Relaxed structures from a DFT study of these cases:
- the reaction aniline → NHPh* + H* (by N-H scission) on wurtzite CoO(0001) with 5.7 bridging OH per nm² (a model of cobalt's native oxide)
- the reaction OH* + aniline → NHPh* + H2O on wurtzite CoO(0001) with 5.7 bridging OH per nm² (a model of cobalt's native oxide)
- aniline adsorbed on wurtzite CoO(0001) with 5.7 bridging OH per nm² (a model of cobalt's native oxide)

They can include metastable forms and reference structures, such as a clean host or a free molecule. Learned potentials proposed many of the starting structures, and made any amorphous part.

A slab (C6Co48H21NO55), relaxed in r2SCAN+rVV10 with the first 40 atoms held:
131
Lattice="12.7368 0 0 -6.3684 11.0304 0 0 0 30" pbc="T T F"
H 1.754 0.906 6.001
H 8.122 0.905 6.001
H 0.161 3.662 6
H 6.529 3.664 6.001
H -1.429 6.42 6.001
H 4.937 6.42 6.001
H -3.023 9.176 6.001
H 3.343 9.178 6.001
O 1.616 0.842 6.953
O 7.983 0.842 6.953
O 4.662 0.851 7.036
O 11.029 0.853 7.035
O 0.023 3.598 6.952
O 3.07 3.609 7.035
O 6.391 3.6 6.953
O 9.437 3.61 7.036
O -1.568 6.356 6.953
O 1.477 6.366 7.036
O 4.799 6.357 6.953
O 7.845 6.368 7.035
O -3.161 9.113 6.953
O -0.115 9.124 7.035
O 3.206 9.114 6.953
O 6.253 9.126 7.036
Co -0.131 1.685 7.573
Co 6.238 1.686 7.574
Co -1.722 4.443 7.574
Co 4.645 4.444 7.574
Co -3.314 7.199 7.574
Co 3.053 7.201 7.574
Co -4.906 9.958 7.574
Co 1.46 9.959 7.574
Co 3.228 1.888 7.74
Co 9.595 1.89 7.74
Co 1.635 4.645 7.739
Co 8.002 4.647 7.74
Co 0.044 7.403 7.741
Co 6.411 7.405 7.74
Co -1.55 10.16 7.74
Co 4.818 10.162 7.739
O 6.41 1.809 9.49
O -0.032 1.851 9.536
O 4.759 4.521 9.512
O -1.65 4.645 9.507
O 3.151 7.293 9.514
O -3.274 7.427 9.516
O 1.522 10.045 9.522
O -4.868 10.156 9.539
O 3.215 1.79 9.705
O 9.58 1.919 9.703
O 1.651 4.559 9.701
O 7.979 4.685 9.7
O 0.054 7.343 9.706
O 6.337 7.407 9.693
O -1.551 10.054 9.69
O 4.714 10.19 9.692
Co 7.988 0.861 10.121
Co 6.383 3.645 10.123
Co -0.057 3.715 10.127
Co 4.744 6.368 10.128
Co -1.66 6.503 10.102
Co 3.126 9.138 10.139
Co 1.54 0.949 10.248
Co -3.253 9.262 10.181
Co 4.86 0.884 10.286
Co 6.299 9.26 10.334
Co 11.151 0.997 10.41
Co 3.235 3.631 10.388
Co 9.559 3.766 10.393
Co 1.623 6.4 10.395
Co 7.938 6.529 10.386
Co 0.01 9.165 10.467
O 8.142 0.656 12.018
O 6.484 3.46 12.025
O -0.152 3.77 12.041
O 4.801 6.148 12.03
O -1.758 6.556 12.01
O 3.178 8.919 12.04
O -3.316 9.39 12.107
O 5.062 0.837 12.213
O 1.571 1.001 12.222
O 6.178 9.277 12.322
O 11.152 1.04 12.414
O 3.295 3.536 12.384
O 9.503 3.823 12.388
O 1.644 6.303 12.386
O 7.87 6.607 12.38
O 0.004 9.104 12.466
Co -4.917 10.197 12.742
Co 3.363 1.621 12.827
Co 6.679 1.706 12.787
Co 4.977 4.411 12.844
Co -1.606 4.798 12.828
Co 3.322 7.166 12.831
Co -3.207 7.558 12.797
Co 9.441 1.905 12.868
Co 0.035 2.03 12.9
Co 1.568 4.404 12.856
Co 7.798 4.692 12.864
Co -0.089 7.204 12.92
Co 6.121 7.378 12.859
Co 1.712 9.939 12.858
Co 4.51 10.157 12.871
Co -1.701 10.125 13.154
O 8.003 1.979 14.249
O 6.358 4.743 14.249
O -0.657 5.823 14.236
O -2.245 8.426 14.244
O 0.924 3.168 14.26
O 4.687 7.466 14.254
O 3.113 10.225 14.274
N 3.744 0.487 14.501
H -4.273 9.443 14.499
H 7.862 2.75 14.81
H -0.057 5.31 14.789
H 6.211 5.485 14.846
H 4.494 8.236 14.802
H 2.983 11 14.833
H -1.732 7.891 14.858
H 4.448 1.031 14.998
H 1.461 2.763 14.951
C -4.67 10.329 15.018
C 2.62 0.334 15.296
H 6.185 9.418 15.481
C -5.884 10.244 15.702
C 2.303 1.214 16.347
H 3.016 1.987 16.619
C 0.151 0.145 16.673
C 1.088 1.122 17.012
H 11.94 0.089 17.191
H 0.864 1.831 17.801

A slab (C6Co48H21NO55), relaxed in r2SCAN+rVV10 with the first 40 atoms held:
131
Lattice="12.7368 0 0 -6.3684 11.0304 0 0 0 30" pbc="T T F"
H 1.754 0.906 6.001
H 8.122 0.905 6.001
H 0.161 3.662 6
H 6.529 3.664 6.001
H -1.429 6.42 6.001
H 4.937 6.42 6.001
H -3.023 9.176 6.001
H 3.343 9.178 6.001
O 1.616 0.842 6.953
O 7.983 0.842 6.953
O 4.662 0.851 7.036
O 11.029 0.853 7.035
O 0.023 3.598 6.952
O 3.07 3.609 7.035
O 6.391 3.6 6.953
O 9.437 3.61 7.036
O -1.568 6.356 6.953
O 1.477 6.366 7.036
O 4.799 6.357 6.953
O 7.845 6.368 7.035
O -3.161 9.113 6.953
O -0.115 9.124 7.035
O 3.206 9.114 6.953
O 6.253 9.126 7.036
Co -0.131 1.685 7.573
Co 6.238 1.686 7.574
Co -1.722 4.443 7.574
Co 4.645 4.444 7.574
Co -3.314 7.199 7.574
Co 3.053 7.201 7.574
Co -4.906 9.958 7.574
Co 1.46 9.959 7.574
Co 3.228 1.888 7.74
Co 9.595 1.89 7.74
Co 1.635 4.645 7.739
Co 8.002 4.647 7.74
Co 0.044 7.403 7.741
Co 6.411 7.405 7.74
Co -1.55 10.16 7.74
Co 4.818 10.162 7.739
O -0.025 1.842 9.535
O 6.421 1.819 9.486
O 4.753 4.52 9.514
O -1.647 4.635 9.505
O 3.131 7.285 9.519
O -3.269 7.417 9.52
O 1.531 10.049 9.517
O -4.859 10.146 9.541
O 3.207 1.797 9.704
O 9.588 1.917 9.701
O 1.651 4.576 9.706
O 7.979 4.688 9.7
O 0.048 7.346 9.704
O 6.33 7.398 9.694
O -1.547 10.06 9.688
O 4.719 10.186 9.691
Co 7.994 0.862 10.117
Co -0.049 3.71 10.117
Co 6.381 3.652 10.123
Co 4.727 6.368 10.13
Co -1.65 6.491 10.108
Co 3.13 9.132 10.135
Co -3.241 9.254 10.175
Co 1.542 0.94 10.252
Co 4.863 0.896 10.259
Co 6.301 9.253 10.329
Co 11.156 0.994 10.409
Co 3.226 3.638 10.395
Co 9.559 3.764 10.389
Co 1.601 6.411 10.435
Co 7.934 6.528 10.387
Co 0.019 9.164 10.464
O 8.143 0.666 12.016
O 6.474 3.472 12.025
O -0.142 3.741 12.027
O 4.765 6.148 12.036
O -1.756 6.506 12.01
O 3.197 8.92 12.036
O -3.274 9.364 12.114
O 5.057 0.875 12.186
O 1.581 0.968 12.231
O 6.187 9.267 12.319
O 11.157 1.036 12.413
O 3.276 3.537 12.393
O 9.485 3.815 12.38
O 1.575 6.336 12.426
O 7.852 6.613 12.392
O 0.034 9.13 12.443
Co -3.2 7.525 12.739
Co -4.895 10.158 12.723
Co 3.361 1.62 12.823
Co 6.681 1.717 12.78
Co 4.959 4.41 12.845
Co -1.605 4.756 12.825
Co 3.277 7.162 12.837
Co 9.444 1.903 12.866
Co 0.046 2.013 12.895
Co 1.544 4.429 12.862
Co 7.788 4.693 12.866
Co 6.089 7.372 12.861
Co 1.734 9.945 12.851
Co 4.524 10.154 12.868
Co -0.193 7.25 13.11
Co -1.645 10.148 13.101
O -1.894 8.274 14.079
O 8.001 1.978 14.248
O 6.342 4.752 14.248
O 0.94 3.146 14.259
O -0.657 5.676 14.271
O 4.659 7.479 14.256
O 3.129 10.225 14.276
N 3.799 0.423 14.489
H -4.099 9.285 14.48
H 7.864 2.748 14.811
H -0.051 5.113 14.767
H 6.19 5.492 14.846
H 4.462 8.264 14.78
H 2.998 11.001 14.833
H 1.495 2.735 14.929
H 4.463 1.013 14.987
H -1.901 8.078 15.019
C -4.537 10.137 15.011
C 2.675 0.213 15.27
H 6.378 9.107 15.467
C -5.757 9.986 15.676
C 2.273 1.1 16.287
H 2.926 1.928 16.55
C -6.174 10.922 16.607
C 1.054 0.944 16.929
H 5.608 10.818 17.106
H 0.762 1.661 17.688
